Relaxed surfaces of Sr2Pb3O8 (C2/m)

Miller indices refer to the conventional cell with roughly a = 12.2 Å, b = 6.8 Å, c = 5.7 Å, beta = 110.9°. A slab's termination, or an adsorbate's site, needn't be the most stable one. Unless it was free, the lattice is the bulk crystal's, which may come from another functional.

A (100) slab (24 O, 9 Pb and 6 Sr atoms), relaxed in r2SCAN with the first 15 atoms held:
39
Lattice="5.6055 0 0 0 6.6955 0 0 0 31.5903" pbc="T T F"
Sr 3.514 0 12.633
Sr 5.552 3.348 13.329
O 4.559 1.458 14.587
O 2.065 3.348 14.583
O 4.559 5.237 14.587
O 1.888 0 14.67
Pb 0 0 15.795
Pb 2.803 1.749 15.795
Pb 2.803 4.946 15.795
O 3.718 0 16.92
O 1.046 1.458 17.003
O 3.54 3.348 17.008
O 1.046 5.237 17.003
Sr 0.054 3.348 18.262
Sr 2.092 0 18.958
Sr 3.419 0 8.028
O 0.024 0 8.786
O 2.51 1.835 9.025
O 5.329 3.348 9.023
O 2.51 4.86 9.025
Pb 0.677 1.626 10.109
Pb 0.677 5.07 10.109
Pb 3.482 3.348 10.205
O 1.393 0 11.327
O 1.584 3.348 11.31
O 4.542 1.856 11.389
O 4.542 4.84 11.389
O 1.063 1.856 20.202
O 1.063 4.84 20.202
O 4.212 0 20.263
O 4.022 3.348 20.28
Pb 2.123 3.348 21.385
Pb 4.928 1.626 21.481
Pb 4.928 5.07 21.481
O 3.095 1.835 22.565
O 0.276 3.348 22.567
O 3.095 4.86 22.565
O 5.582 0 22.804
Sr 2.186 0 23.563
